Relaxed structures: Fm-3m Al(110) on Fm-3m YB12(110)

11 cells of Al(110) on 3 of YB12(110), with [3-3-2] along [1-1-2]; the film is strained by −1.7% and −1.7% in the plane and +1.9% along its normal. The learned potential PET-MAD placed the film on the substrate, for up to three pairs of terminations. DFT then relaxed up to 6 Å on each side of the interface, with the rest of the substrate held and the rest of the film rigid, and the same atoms of each slab alone.

The interface (Al99B144Y12), relaxed in r2SCAN+rVV10:
255
Lattice="5.2946 7.4878 0 -10.5893 7.4878 0 0 0 35.84" pbc="T T F"
B 0.913 2.872 6.683
B -4.38 4.621 6.682
B 0.915 4.621 6.682
B -4.382 10.36 6.683
B 0.913 10.36 6.683
B -4.38 12.109 6.682
B -8.382 7.486 6.842
B -3.087 7.486 6.842
B 2.207 7.486 6.842
B -0.61 2.211 6.863
B -5.902 5.285 6.86
B -0.607 5.285 6.86
B -5.905 9.699 6.863
B -0.61 9.699 6.863
B -5.902 12.773 6.86
B -6.999 6.464 7.286
B -1.704 6.464 7.286
B 3.591 6.464 7.286
B -7 8.516 7.291
B -1.705 8.516 7.291
B 3.589 8.516 7.291
B -3.548 6.007 7.405
B 1.747 6.007 7.405
B -8.849 8.965 7.395
B -3.554 8.965 7.395
B 1.74 8.965 7.395
B -3.548 13.495 7.405
B -0.262 3.748 7.59
B -5.556 11.236 7.59
B -0.262 11.236 7.59
B -9.621 7.487 8.192
B -4.326 7.487 8.192
B 0.968 7.487 8.192
B -6.051 7.487 8.332
B -0.756 7.487 8.332
B 4.539 7.487 8.332
Y -2.649 3.742 8.414
Y 2.646 3.742 8.414
Y -2.649 11.229 8.414
B -3.51 6.156 9.22
B 1.784 6.156 9.22
B -7.028 6.271 9.226
B -1.733 6.271 9.226
B 3.561 6.272 9.226
B -7.022 8.703 9.23
B -1.727 8.703 9.23
B 3.567 8.703 9.23
B -8.803 8.819 9.217
B -3.509 8.819 9.217
B 1.786 8.819 9.217
B -3.51 13.643 9.22
B -0.144 3.746 9.315
B -5.438 11.233 9.315
B -0.144 11.233 9.315
B -0.896 2.414 10.132
B 0.889 2.504 10.092
B -4.408 4.986 10.095
B 0.887 4.986 10.095
B -6.194 5.075 10.129
B -0.899 5.075 10.129
B -8.012 7.488 10.091
B -2.718 7.488 10.091
B 2.577 7.488 10.091
B -6.191 9.902 10.132
B -0.896 9.902 10.132
B -4.406 9.992 10.092
B 0.889 9.992 10.092
B -4.408 12.474 10.095
B -6.194 12.562 10.129
Y 0 0 10.983
B -3.506 3.744 10.983
B -1.789 3.744 10.983
B 1.789 3.744 10.983
Y -5.295 7.488 10.983
Y 0 7.488 10.983
B -7.084 11.232 10.983
B -3.506 11.232 10.983
B -1.789 11.232 10.983
B -7.976 7.489 11.838
B -2.703 7.49 11.831
B 2.616 7.486 11.806
B -0.92 2.462 11.888
B 0.882 2.485 11.877
B -6.221 5.019 11.922
B -4.424 4.988 11.899
B -0.928 5.033 11.884
B 0.876 5.006 11.874
B -6.213 9.973 11.925
B -4.417 9.982 11.899
B -0.928 9.954 11.911
B 0.874 9.982 11.892
B -6.207 12.497 11.907
B -4.404 12.484 11.904
B -0.05 3.752 12.738
B -3.571 6.208 12.739
B -1.784 6.232 12.721
B 1.739 6.219 12.704
B 3.523 6.229 12.714
B -1.782 8.743 12.747
B 3.522 8.74 12.709
B -8.845 8.766 12.725
B -3.566 8.765 12.743
B 1.74 8.761 12.708
B -7.062 6.237 12.776
B -7.062 8.752 12.769
B -5.316 11.241 12.826
B -0.058 11.22 12.811
B -3.547 13.701 12.751
Y 2.615 3.763 13.645
B -9.734 7.494 13.591
B -6.147 7.497 13.642
B -0.867 7.475 13.59
B 0.84 7.484 13.569
B 4.448 7.487 13.569
Y -2.654 3.738 13.669
B -4.439 7.487 13.651
Y -2.657 11.234 13.703
B -0.039 3.759 14.414
B -3.564 6.184 14.524
B 1.743 6.246 14.49
B -1.769 6.26 14.525
B 3.569 6.271 14.511
B -8.836 8.739 14.52
B 1.726 8.702 14.508
B 3.539 8.693 14.506
B -3.558 8.777 14.534
B -0.059 11.194 14.547
B -8.842 6.275 14.563
B -7.044 6.287 14.612
B -7.03 8.732 14.594
B -1.757 8.67 14.559
B -5.314 11.262 14.567
B -0.888 2.438 15.335
B 0.849 2.467 15.307
B 0.857 5.032 15.347
B -4.419 4.999 15.426
B -0.872 5.056 15.383
B -2.757 7.466 15.355
B 2.643 7.457 15.427
B 0.854 9.892 15.42
B -6.154 12.592 15.449
B -6.152 5.052 15.46
B -7.976 7.533 15.484
B -0.871 9.832 15.471
B -6.153 9.943 15.489
B -4.416 9.96 15.467
B -4.412 12.585 15.473
Y -0.036 0.048 16.122
B 1.792 3.809 16.136
Y 0.071 7.369 16.108
B -7.07 11.251 16.11
B -3.541 3.719 16.248
B -1.82 3.709 16.214
Y -5.334 7.505 16.196
B -1.707 11.215 16.234
B -3.439 11.267 16.227
Al 2.466 9.233 16.814
Al 2.963 5.664 17.135
Al 0.039 3.093 17.208
Al -2.56 7.508 17.44
Al -5.265 4.72 17.484
Al -8.171 7.787 17.744
Al -0.737 9.654 17.725
Al -4.385 10.018 17.734
Al -3.933 12.742 17.735
Al -1.441 5.143 17.76
Al -7.957 10.468 17.993
Al -3.603 3.157 19.139
Al 0.885 5.124 19.099
Al 1.235 7.922 19.058
Al -6.633 6.3 19.241
Al -5.614 14.431 19.16
Al -3.395 5.901 19.342
Al -6.273 8.968 19.323
Al -2.143 11.255 19.337
Al -6.017 11.782 19.326
Al 0.348 2.023 19.426
Al -2.676 8.652 19.609
Al -1.397 4.061 20.502
Al -0.892 6.785 20.609
Al 3.322 8.814 20.597
Al 2.882 6.109 20.671
Al -8.533 7.996 20.703
Al -0.359 9.498 20.699
Al -8.171 10.809 20.716
Al -3.831 12.876 20.702
Al -5.244 4.662 20.845
Al -4.334 10.217 20.836
Al -4.793 7.454 20.928
Al 0.725 5.051 22.102
Al -5.532 14.605 22.123
Al 0.234 2.343 22.172
Al -3.501 3.016 22.173
Al -3.027 5.723 22.176
Al -6.965 6.383 22.208
Al 1.242 7.776 22.166
Al -6.506 9.146 22.201
Al -2.141 11.167 22.204
Al -6.024 11.886 22.186
Al -2.565 8.456 22.282
Al -1.411 4.03 23.646
Al -5.261 4.711 23.646
Al 2.921 6.073 23.646
Al -0.93 6.753 23.646
Al -4.78 7.434 23.646
Al -8.631 8.115 23.646
Al 3.402 8.795 23.646
Al -0.448 9.476 23.646
Al -4.299 10.157 23.646
Al -8.149 10.838 23.646
Al -3.818 12.88 23.646
Al 0.272 2.326 25.102
Al -3.578 3.007 25.102
Al 0.754 5.049 25.102
Al -3.097 5.73 25.102
Al -6.948 6.411 25.102
Al 1.235 7.772 25.102
Al -2.616 8.453 25.102
Al -6.466 9.133 25.102
Al -2.134 11.176 25.102
Al -5.985 11.856 25.102
Al -5.504 14.579 25.102
Al -1.41 4.025 26.503
Al -5.26 4.706 26.503
Al 2.922 6.067 26.503
Al -0.928 6.748 26.503
Al -4.779 7.429 26.503
Al -8.63 8.11 26.503
Al 3.404 8.79 26.503
Al -0.447 9.471 26.503
Al -4.298 10.152 26.503
Al -8.148 10.832 26.503
Al -3.816 12.874 26.503
Al 0.274 2.318 27.978
Al -3.576 2.999 27.978
Al 0.756 5.041 27.978
Al -3.095 5.722 27.978
Al -6.946 6.403 27.978
Al 1.237 7.764 27.978
Al -2.614 8.445 27.978
Al -6.464 9.125 27.978
Al -2.132 11.168 27.978
Al -5.983 11.848 27.978
Al -5.502 14.571 27.978
Al -1.411 4.018 29.342
Al -5.261 4.699 29.342
Al 2.921 6.06 29.342
Al -0.929 6.741 29.342
Al -4.78 7.421 29.342
Al -8.63 8.102 29.342
Al 3.403 8.783 29.342
Al -0.448 9.464 29.342
Al -4.298 10.144 29.342
Al -8.149 10.825 29.342
Al -3.817 12.867 29.342

The strained slab of Fm-3m Al(110) alone (Al99), relaxed in r2SCAN+rVV10:
99
Lattice="5.2946 7.4878 0 -10.5893 7.4878 0 0 0 25.6" pbc="T T F"
Al -1.894 1.347 7.097
Al -1.412 4.071 7.097
Al -5.263 4.751 7.098
Al 2.92 6.113 7.097
Al -0.931 6.793 7.098
Al -4.781 7.474 7.097
Al -8.632 8.155 7.098
Al -0.45 9.516 7.098
Al -4.3 10.197 7.097
Al -8.151 10.877 7.098
Al -3.819 12.92 7.098
Al 0.273 2.37 8.464
Al -3.578 3.05 8.464
Al 0.754 5.093 8.464
Al -3.097 5.773 8.464
Al -6.947 6.454 8.464
Al 1.235 7.815 8.464
Al -2.615 8.496 8.464
Al -6.466 9.177 8.464
Al -2.134 11.219 8.464
Al -5.985 11.9 8.464
Al -5.503 14.622 8.464
Al -1.893 1.35 9.91
Al -1.412 4.073 9.91
Al -5.262 4.754 9.91
Al 2.92 6.115 9.91
Al -0.93 6.796 9.91
Al -4.781 7.477 9.91
Al -8.632 8.158 9.91
Al -0.449 9.519 9.91
Al -4.3 10.2 9.91
Al -8.15 10.88 9.91
Al -3.818 12.923 9.91
Al 0.273 2.374 11.349
Al -3.577 3.055 11.349
Al 0.755 5.097 11.349
Al -3.096 5.778 11.349
Al -6.947 6.458 11.349
Al 1.236 7.82 11.349
Al -2.615 8.501 11.349
Al -6.465 9.181 11.349
Al -2.134 11.223 11.349
Al -5.984 11.904 11.349
Al -5.503 14.627 11.349
Al -1.892 1.356 12.796
Al -1.411 4.079 12.796
Al -5.262 4.759 12.796
Al 2.921 6.121 12.796
Al -0.93 6.801 12.796
Al -4.78 7.482 12.796
Al -8.631 8.163 12.796
Al -0.448 9.524 12.796
Al -4.299 10.205 12.796
Al -8.15 10.886 12.796
Al -3.818 12.928 12.796
Al 0.272 2.375 14.252
Al -3.578 3.055 14.252
Al 0.754 5.097 14.252
Al -3.097 5.778 14.252
Al -6.948 6.459 14.252
Al 1.235 7.82 14.252
Al -2.616 8.501 14.252
Al -6.466 9.182 14.252
Al -2.134 11.224 14.252
Al -5.985 11.904 14.252
Al -5.504 14.627 14.252
Al -1.891 1.351 15.653
Al -1.41 4.073 15.653
Al -5.261 4.754 15.653
Al 2.922 6.116 15.653
Al -0.929 6.796 15.653
Al -4.779 7.477 15.653
Al -8.63 8.158 15.653
Al -0.447 9.519 15.653
Al -4.298 10.2 15.653
Al -8.149 10.88 15.653
Al -3.817 12.922 15.653
Al 0.274 2.366 17.128
Al -3.577 3.047 17.128
Al 0.755 5.089 17.128
Al -3.095 5.77 17.128
Al -6.946 6.451 17.128
Al 1.237 7.812 17.128
Al -2.614 8.493 17.128
Al -6.465 9.174 17.128
Al -2.133 11.216 17.128
Al -5.983 11.896 17.128
Al -5.502 14.619 17.128
Al -1.892 1.343 18.492
Al -1.411 4.066 18.492
Al -5.261 4.747 18.492
Al 2.921 6.108 18.492
Al -0.929 6.789 18.492
Al -4.78 7.47 18.492
Al -8.631 8.15 18.492
Al -0.448 9.512 18.492
Al -4.299 10.192 18.492
Al -8.149 10.873 18.492
Al -3.817 12.915 18.492

The interface (Al99B144Y12), relaxed in r2SCAN+rVV10:
255
Lattice="5.2946 7.4878 0 -10.5893 7.4878 0 0 0 35.84" pbc="T T F"
Y -10.579 7.489 6.703
Y -5.284 7.489 6.703
Y 0.011 7.489 6.703
B -3.547 3.746 6.889
B -1.731 3.742 6.892
B 1.748 3.746 6.889
B -7.025 11.23 6.892
B -3.547 11.234 6.889
B -1.731 11.23 6.892
B -0.851 2.389 7.377
B 0.855 2.404 7.387
B -6.146 5.099 7.38
B -4.442 5.086 7.389
B -0.851 5.099 7.38
B 0.852 5.086 7.389
B -7.968 7.49 7.407
B -2.673 7.49 7.407
B 2.621 7.49 7.407
B -6.145 9.877 7.377
B -4.44 9.892 7.387
B -0.851 9.877 7.377
B 0.855 9.892 7.387
B -6.146 12.587 7.38
B -4.442 12.573 7.389
B -7.028 6.311 8.249
B -1.733 6.311 8.249
B 3.562 6.311 8.249
B -7.027 8.666 8.25
B -1.733 8.666 8.25
B 3.562 8.666 8.25
B -0.015 3.744 8.264
B -8.848 6.278 8.26
B -3.553 6.278 8.26
B 1.742 6.278 8.26
B -8.847 8.7 8.262
B -3.553 8.7 8.262
B 1.742 8.7 8.262
B -5.31 11.232 8.264
B -0.015 11.232 8.264
Y -2.646 3.743 9.282
B -9.725 7.489 9.27
B -6.143 7.489 9.275
B -4.43 7.489 9.27
B -0.848 7.489 9.275
B 0.865 7.489 9.27
B 4.446 7.489 9.275
Y -7.941 11.23 9.282
Y -2.646 11.23 9.282
B -0.005 3.745 10.011
B -5.3 11.233 10.011
B -0.005 11.233 10.011
B -1.762 1.297 10.065
B -7.056 6.193 10.065
B -3.529 6.189 10.067
B -1.761 6.193 10.065
B 1.765 6.189 10.067
B 3.534 6.193 10.065
B -8.826 8.786 10.07
B -7.056 8.785 10.065
B -3.532 8.786 10.07
B -1.762 8.785 10.065
B 1.763 8.786 10.07
B -3.529 13.677 10.067
B -0.89 2.489 10.916
B 0.889 2.492 10.916
B -6.186 5 10.916
B -4.404 4.999 10.915
B -0.891 5 10.916
B 0.89 4.999 10.915
B -7.943 7.488 10.937
B -2.648 7.488 10.937
B 2.646 7.488 10.937
B -6.185 9.976 10.916
B -4.405 9.979 10.916
B -0.89 9.976 10.916
B 0.889 9.979 10.916
B -6.186 12.488 10.916
B -4.404 12.487 10.915
Y -10.583 7.485 11.799
Y -5.292 7.487 11.828
Y -0.008 7.49 11.842
B -3.523 3.742 11.89
B -1.771 3.744 11.882
B 1.772 3.748 11.897
B -7.072 11.229 11.89
B -3.518 11.235 11.894
B -1.77 11.233 11.901
B -0.882 2.429 12.695
B 0.889 2.4 12.684
B -6.184 5.077 12.698
B -4.407 5.064 12.691
B -0.878 5.067 12.7
B 0.904 5.094 12.697
B -7.949 7.479 12.675
B -2.658 7.484 12.672
B 2.675 7.512 12.672
B -6.186 9.9 12.715
B -4.41 9.911 12.72
B -0.892 9.896 12.693
B 0.889 9.906 12.702
B -6.176 12.564 12.705
B -4.408 12.554 12.712
B 0.047 3.742 13.463
B -5.306 11.233 13.525
B -0.016 11.228 13.463
B -1.712 1.226 13.6
B -8.882 6.291 13.608
B -7.022 6.286 13.593
B -3.558 6.252 13.591
B -1.728 6.279 13.582
B 1.746 6.32 13.593
B 3.589 6.314 13.589
B -8.873 8.676 13.584
B -7.03 8.678 13.612
B -3.561 8.699 13.621
B -1.74 8.697 13.593
B 1.738 8.702 13.6
Y -2.611 3.762 14.392
Y -7.915 11.248 14.373
Y -2.707 11.207 14.421
B -4.402 7.441 14.714
B -6.169 7.461 14.735
B -0.887 7.5 14.672
B 0.867 7.521 14.699
B -9.712 7.51 14.817
B 4.422 7.523 14.824
B 0.086 3.764 15.112
B -0.009 11.198 15.109
B -5.33 11.207 15.21
B -1.722 1.495 15.398
B -3.521 6.031 15.401
B -7.1 6.07 15.377
B -1.762 6.117 15.387
B 3.554 6.084 15.378
B 1.795 6.194 15.405
B -7.065 8.846 15.439
B -3.56 8.85 15.45
B -8.828 8.941 15.363
B -1.808 8.875 15.414
B 1.794 8.889 15.426
B -3.581 13.542 15.413
B -0.819 4.806 16.088
B 0.98 4.813 16.13
B -8.203 7.484 16.117
B 2.995 7.544 16.139
B -0.924 10.22 16.11
B -0.811 2.839 16.219
B 0.989 2.779 16.221
B -6.235 4.673 16.183
B -4.401 4.67 16.156
B -4.472 10.13 16.233
B -6.265 10.163 16.232
B 0.871 10.193 16.177
B -6.263 12.258 16.238
B -2.762 7.445 16.251
B -4.477 12.28 16.267
Al -5.36 6.551 16.713
Al 0 6.708 16.787
Al 2.656 3.932 17.638
Al -1.517 1.613 17.827
Al -4.234 8.57 17.777
Al -8.374 8.837 17.824
Al -0.29 9.079 17.819
Al -3.494 13.671 17.816
Al 3.421 6.466 17.952
Al -1.211 4.307 18.131
Al -3.815 11.121 18.125
Al -3.752 3.679 18.202
Al -1.249 11.903 18.437
Al -2.391 6.797 18.573
Al -6.392 7.153 19.152
Al 1.092 5.662 19.279
Al 1.688 8.32 19.343
Al -6.141 9.875 19.264
Al 0.656 2.945 19.437
Al -10.41 7.728 19.367
Al -2.242 9.435 19.455
Al -5.584 12.515 19.489
Al -4.581 5.427 20.28
Al 0.104 10.267 20.45
Al -0.587 7.476 20.631
Al -4.296 8.129 20.608
Al -3.273 13.516 20.609
Al -1.581 2.072 20.661
Al 2.805 4.013 20.697
Al -1.108 4.782 20.75
Al -8.175 8.734 20.695
Al 3.302 6.73 20.768
Al -3.917 10.888 20.861
Al -1.578 11.869 21.951
Al -3.212 3.748 22.111
Al 1.12 5.749 22.133
Al -2.716 6.451 22.127
Al -6.457 7.064 22.07
Al -10.377 7.783 22.113
Al 1.607 8.502 22.133
Al -6.051 9.804 22.139
Al 0.66 3.013 22.164
Al -2.151 9.174 22.16
Al -5.573 12.562 22.205
Al -1.481 2.005 23.591
Al 2.851 4.047 23.591
Al -0.999 4.727 23.591
Al -4.85 5.408 23.591
Al 3.333 6.77 23.591
Al -0.518 7.45 23.591
Al -4.369 8.131 23.591
Al -8.219 8.812 23.591
Al -0.037 10.173 23.591
Al -3.887 10.854 23.591
Al -3.406 13.577 23.591
Al 0.203 0.301 25.047
Al 0.684 3.023 25.047
Al -3.167 3.704 25.047
Al 1.165 5.746 25.047
Al -2.685 6.427 25.047
Al -6.536 7.108 25.047
Al 1.647 8.469 25.047
Al -2.204 9.15 25.047
Al -6.055 9.83 25.047
Al -1.723 11.873 25.047
Al -5.573 12.553 25.047
Al -1.479 1.999 26.448
Al 2.853 4.042 26.448
Al -0.998 4.722 26.448
Al -4.849 5.403 26.448
Al 3.334 6.764 26.448
Al -0.517 7.445 26.448
Al -4.367 8.126 26.448
Al -8.218 8.806 26.448
Al -0.035 10.168 26.448
Al -3.886 10.849 26.448
Al -3.405 13.571 26.448
Al 0.204 0.292 27.923
Al 0.686 3.015 27.923
Al -3.165 3.696 27.923
Al 1.167 5.738 27.923
Al -2.684 6.419 27.923
Al -6.534 7.099 27.923
Al 1.648 8.461 27.923
Al -2.202 9.142 27.923
Al -6.053 9.822 27.923
Al -1.721 11.864 27.923
Al -5.571 12.545 27.923
Al -1.48 1.992 29.287
Al 2.852 4.034 29.287
Al -0.999 4.715 29.287
Al -4.85 5.396 29.287
Al 3.333 6.757 29.287
Al -0.518 7.438 29.287
Al -4.368 8.118 29.287
Al -8.219 8.799 29.287
Al -0.036 10.161 29.287
Al -3.887 10.841 29.287
Al -3.406 13.564 29.287
